Relaxed structures from a DFT study of Ga on C's site in C (Fd-3m)

They can include metastable forms and reference structures, such as a clean host or a free molecule. Learned potentials proposed many of the starting structures, and made any amorphous part.

A periodic cell (C215Ga, charge -1), relaxed in HSE06:
216
Lattice="0 0 10.6793 0 -10.6793 0 10.6793 0 0" pbc="T T T"
C 4.146 -6.815 0.303
C 2.085 -4.754 0.303
C 0.442 -10.237 0.444
C 4.007 -10.238 0.442
C 7.572 -10.242 0.444
C 2.227 -8.461 0.446
C 5.816 -8.486 0.446
C 9.342 -8.458 0.444
C 0.439 -6.673 0.446
C 7.568 -6.676 0.442
C 5.791 -4.896 0.446
C 9.342 -4.893 0.442
C 0.414 -3.084 0.446
C 4.004 -3.109 0.446
C 7.568 -3.111 0.444
C 2.224 -1.332 0.442
C 5.789 -1.332 0.444
C 9.338 -1.328 0.444
C 6.691 -9.361 1.331
C 10.219 -9.361 1.337
C 3.115 -9.349 1.334
C 4.933 -7.602 1.31
C 8.455 -7.566 1.334
Ga 3.115 -5.785 1.334
C 6.679 -5.785 1.334
C 10.231 -5.785 1.334
C 1.298 -3.967 1.31
C 8.455 -4.003 1.334
C 3.115 -2.221 1.334
C 6.691 -2.209 1.337
C 10.219 -2.209 1.331
C 1.334 -0.445 1.334
C 4.897 -0.445 1.334
C 8.455 -0.445 1.334
C 1.298 -7.602 1.358
C 4.933 -3.967 1.358
C 2.224 -10.238 2.226
C 5.789 -10.237 2.224
C 9.338 -10.242 2.224
C 0.414 -8.486 2.222
C 4.004 -8.461 2.222
C 7.568 -8.458 2.224
C 5.791 -6.673 2.222
C 9.342 -6.676 2.226
C 0.439 -4.896 2.222
C 7.568 -4.893 2.226
C 2.227 -3.109 2.222
C 5.816 -3.084 2.222
C 9.342 -3.111 2.224
C 0.442 -1.332 2.224
C 4.007 -1.332 2.226
C 7.572 -1.328 2.224
C 2.085 -6.815 2.365
C 4.146 -4.754 2.365
C 1.329 -9.357 3.12
C 4.895 -9.346 3.113
C 8.453 -9.347 3.116
C 6.676 -7.564 3.113
C 10.223 -7.571 3.12
C 8.455 -5.785 3.116
C 6.687 -3.999 3.12
C 10.234 -4.005 3.113
C 1.336 -2.224 3.113
C 4.901 -2.213 3.12
C 8.457 -2.222 3.116
C 3.115 -0.445 3.116
C 6.678 -0.443 3.116
C 10.232 -0.447 3.116
C 3.091 -7.602 3.152
C 1.298 -5.809 3.152
C 4.933 -5.761 3.152
C 3.14 -3.967 3.152
C 0.442 -10.24 4.007
C 4.006 -10.237 4.007
C 7.564 -10.234 4.005
C 2.227 -8.486 4.035
C 5.784 -8.453 4.003
C 9.34 -8.458 4.007
C 0.414 -6.673 4.035
C 4.004 -6.673 4.01
C 7.568 -6.675 4.007
C 2.227 -4.896 4.01
C 5.816 -4.896 4.035
C 9.342 -4.894 4.007
C 0.447 -3.116 4.003
C 4.004 -3.084 4.035
C 7.57 -3.111 4.007
C 2.225 -1.332 4.007
C 5.789 -1.33 4.007
C 9.346 -1.336 4.005
C 3.112 -9.361 4.91
C 6.675 -9.344 4.893
C 10.233 -9.346 4.896
C 1.329 -7.571 4.906
C 4.895 -7.564 4.895
C 8.453 -7.567 4.896
C 3.115 -5.785 4.898
C 6.691 -5.782 4.91
C 10.219 -5.788 4.91
C 1.336 -4.005 4.895
C 4.901 -3.999 4.906
C 8.457 -4.003 4.896
C 3.118 -2.209 4.91
C 6.677 -2.223 4.896
C 10.235 -2.225 4.893
C 1.333 -0.447 4.896
C 4.897 -0.443 4.896
C 8.455 -0.445 4.895
C 2.225 -10.242 5.791
C 5.786 -10.234 5.783
C 9.344 -10.235 5.784
C 0.442 -8.458 5.789
C 4.006 -8.458 5.786
C 7.564 -8.455 5.783
C 2.224 -6.676 5.787
C 5.789 -6.675 5.786
C 9.338 -6.675 5.791
C 0.442 -4.894 5.786
C 4.007 -4.893 5.787
C 7.572 -4.895 5.791
C 2.225 -3.111 5.786
C 5.789 -3.111 5.789
C 9.346 -3.114 5.783
C 0.445 -1.336 5.783
C 4.005 -1.328 5.791
C 7.566 -1.334 5.784
C 1.333 -9.347 6.675
C 4.897 -9.347 6.672
C 8.455 -9.345 6.674
C 3.115 -7.566 6.674
C 6.678 -7.567 6.672
C 10.232 -7.567 6.675
C 1.334 -5.785 6.674
C 4.897 -5.785 6.674
C 8.455 -5.785 6.674
C 3.115 -4.003 6.674
C 6.678 -4.003 6.675
C 10.232 -4.003 6.672
C 1.333 -2.222 6.672
C 4.897 -2.222 6.675
C 8.455 -2.224 6.674
C 3.115 -0.445 6.674
C 6.676 -0.445 6.674
C 10.234 -0.445 6.674
C 0.445 -10.234 7.564
C 4.005 -10.242 7.556
C 7.566 -10.235 7.563
C 2.225 -8.458 7.561
C 5.789 -8.458 7.558
C 9.346 -8.456 7.564
C 0.442 -6.675 7.561
C 4.007 -6.676 7.56
C 7.572 -6.675 7.556
C 2.224 -4.893 7.56
C 5.789 -4.894 7.561
C 9.338 -4.895 7.556
C 0.442 -3.111 7.558
C 4.006 -3.111 7.561
C 7.564 -3.114 7.564
C 2.225 -1.328 7.556
C 5.786 -1.336 7.564
C 9.344 -1.334 7.563
C 3.118 -9.361 8.437
C 4.901 -7.571 8.441
C 3.115 -5.785 8.45
C 6.691 -5.788 8.437
C 10.219 -5.782 8.437
C 1.329 -3.999 8.441
C 3.112 -2.209 8.437
C 6.677 -9.346 8.452
C 10.235 -9.344 8.454
C 1.336 -7.564 8.452
C 8.457 -7.567 8.451
C 4.895 -4.005 8.452
C 8.453 -4.003 8.451
C 6.675 -2.225 8.454
C 10.233 -2.223 8.452
C 1.333 -0.443 8.451
C 4.897 -0.447 8.451
C 8.455 -0.445 8.453
C 2.225 -10.237 9.34
C 5.789 -10.24 9.34
C 9.346 -10.234 9.343
C 0.447 -8.453 9.345
C 4.004 -8.486 9.312
C 7.57 -8.458 9.34
C 2.227 -6.673 9.337
C 5.816 -6.673 9.312
C 9.342 -6.675 9.34
C 0.414 -4.896 9.312
C 4.004 -4.896 9.337
C 7.568 -4.894 9.34
C 2.227 -3.084 9.312
C 5.784 -3.116 9.345
C 9.34 -3.111 9.34
C 0.442 -1.33 9.34
C 4.006 -1.332 9.34
C 7.564 -1.336 9.343
C 4.901 -9.357 10.227
C 1.336 -9.346 10.234
C 8.457 -9.347 10.231
C 3.14 -7.602 10.196
C 6.687 -7.571 10.227
C 10.234 -7.564 10.234
C 1.298 -5.761 10.196
C 4.933 -5.809 10.196
C 8.455 -5.785 10.232
C 3.091 -3.967 10.196
C 6.676 -4.005 10.234
C 10.223 -3.999 10.227
C 1.329 -2.213 10.227
C 4.895 -2.224 10.234
C 8.453 -2.222 10.231
C 3.115 -0.445 10.232
C 6.678 -0.447 10.231
C 10.232 -0.443 10.231
